Relaxed structures from a DFT study of Si vacancy in NiSi (Pnma)

They can include metastable forms and reference structures, such as a clean host or a free molecule. Learned potentials proposed many of the starting structures, and made any amorphous part.

A periodic cell (Ni48Si47), relaxed in r2SCAN:
95
Lattice="0 0 -11.1402 0 10.0322 -5.5701 10.2218 0 5.5701" pbc="T T T"
Si 1.649 5.853 -13.46
Si 1.606 9.226 -13.421
Ni 0.038 7.514 -12.877
Ni 0.043 4.213 -12.849
Ni 2.59 7.536 -12.198
Si 4.194 5.852 -11.61
Si 4.178 9.22 -11.598
Si 0.911 0.836 -10.679
Si 0.919 4.195 -10.67
Si 6.018 7.53 -10.681
Si 0.906 7.575 -10.67
Ni 2.511 2.501 -10.075
Ni 7.623 5.846 -10.084
Ni 2.519 5.867 -10.086
Ni 2.523 9.142 -10.079
Ni 7.636 9.189 -10.097
Ni 5.07 2.501 -9.41
Ni 5.077 5.846 -9.411
Ni 5.084 9.202 -9.41
Ni 10.186 9.181 -9.424
Si 3.458 0.836 -8.785
Si 3.461 4.176 -8.819
Si 3.48 7.529 -8.815
Si 8.585 7.52 -8.819
Si 1.606 2.478 -7.851
Si 6.761 2.501 -7.903
Si 1.649 5.852 -7.89
Si 6.754 5.862 -7.881
Si 1.629 9.202 -7.933
Si 6.758 9.209 -7.896
Ni 0.012 0.836 -7.356
Ni 5.169 0.836 -7.306
Ni 0.038 4.191 -7.307
Ni 5.149 4.17 -7.304
Ni 0.043 7.492 -7.279
Ni 5.153 7.532 -7.3
Ni 2.584 0.836 -6.627
Ni 7.72 0.836 -6.63
Ni 2.59 4.169 -6.628
Ni 7.706 4.182 -6.625
Ni 2.593 7.533 -6.624
Ni 7.724 7.555 -6.623
Si 4.178 2.485 -6.028
Si 9.318 2.52 -6.045
Si 4.194 5.853 -6.04
Si 9.308 5.871 -6.018
Si 4.185 9.209 -6.034
Si 9.398 9.258 -6
Si 6.04 0.836 -5.111
Si 0.906 4.129 -5.1
Si 6.018 4.175 -5.111
Si 0.919 7.509 -5.1
Si 6.034 7.536 -5.11
Ni 7.636 2.516 -4.527
Ni 2.523 2.563 -4.509
Ni 2.519 5.838 -4.516
Ni 7.623 5.858 -4.514
Ni 2.511 9.204 -4.505
Ni 7.638 9.201 -4.527
Ni 10.186 2.524 -3.854
Ni 5.084 2.503 -3.84
Ni 5.077 5.858 -3.841
Ni 10.185 5.874 -3.836
Ni 5.07 9.203 -3.84
Ni 10.133 9.17 -3.809
Si 3.416 0.836 -3.326
Si 8.586 0.836 -3.27
Si 3.48 4.176 -3.245
Si 8.585 4.184 -3.249
Si 3.461 7.528 -3.248
Si 8.592 7.528 -3.246
Si 1.629 2.503 -2.363
Si 6.758 2.496 -2.325
Si 6.754 5.842 -2.311
Si 6.761 9.203 -2.332
Ni 5.123 0.836 -1.76
Ni 0.045 0.836 -1.739
Ni 5.153 4.172 -1.729
Ni 5.149 7.534 -1.734
Ni 2.584 0.836 -1.064
Ni 7.726 0.836 -1.06
Ni 7.724 4.15 -1.052
Ni 2.593 4.172 -1.053
Ni 7.705 7.523 -1.055
Si 4.185 2.496 -0.464
Si 9.318 9.185 -0.475
Si 9.398 2.446 -0.43
Si 9.308 5.833 -0.448
Si 6.029 0.836 0.443
Si 6.035 4.168 0.46
Ni 7.638 2.503 1.043
Ni 10.185 5.831 1.734
Ni 10.133 2.534 1.761
Si 8.613 0.836 2.299
Si 8.592 4.177 2.324
